Hexagonal TaRuC from first principles

TaRuC was modelled from ZrRuC (P-62m; itself a constructed crystal) by replacing Zr by Ta.

Method
Our DFT code relaxed the cell in r2SCAN, with our DFT code's soft PAW datasets, plane waves to 500 eV, Gaussian smearing of 0.1 eV. That geometry also served for the hybrid HSE06 (our DFT code). A copy was also relaxed with PBEsol (our DFT code).

Computing times, on virtual CPUs of a shared AMD EPYC server
Method | k-points | One run
r2SCAN (our DFT code) | 6×6×9 | 28 s on 1 CPU
r2SCAN (VASP) | 6×6×9 | not given
PBEsol (our DFT code) | 6×6×9 | 19 s on 1 CPU
LAK (VASP) | 6×6×9 | not given
MS0 (VASP) | 6×6×9 | not given
HSE06 (our DFT code) | 6×6×9 | 84 s on 4 CPUs
One run is the wall time to compute the 9-atom cell from scratch, at fixed geometry with those k-points, plus any analysis of its bands, orbitals and charges, which differs between methods.

A machine-learned potential finds that this structure, once disturbed, distorts and gains at least 52 meV per atom. The formation energy's elemental references include diamond-cubic C. HSE06 tends to make a metal's bands too wide and its moments too large, so a GGA is often nearer to measurement. The density of states is a broadened average over interpolated bands, and can be 20% or more from the value at the Fermi level itself.

Structure
The crystal is hexagonal (P-62m). Its primitive cell in POSCAR format:
TaRuC
1.0
6.0632 0 0
-3.0316 5.2509 0
0 0 3.3117
C Ta Ru
3 3 3
Direct
0 0 0
0.3333 0.6667 0.5
0.6667 0.3333 0.5
0.4145 0 0
0.5855 0.5855 0
0 0.4145 0
0.7556 0 0.5
0.2444 0.2444 0.5
0 0.7556 0.5

Properties
Method | Formation energy (eV/atom) | Volume per atom (Å³) | Bulk modulus (GPa) | Density of states at E_F (states/eV per atom)
r2SCAN | 0.011 | 11.71 | n/a | 0.50
HSE06 | n/a | n/a | n/a | 0.42
PBEsol | 0.003 | 11.55 | 339 | 0.51

It has no band gap in r2SCAN, and the states at the Fermi level are mainly Ru d and Ta d. It has none in HSE06 either. MS0 in the program VASP disagrees on the formation energy, giving 0.165 eV/atom.

Stability
At 0 K, PBEsol finds no imaginary vibration at the zone centre, though the machine-learned potential PET-OMAD-S finds it unstable, with imaginary vibration in a supercell of 18 atoms (down to 107i cm⁻¹).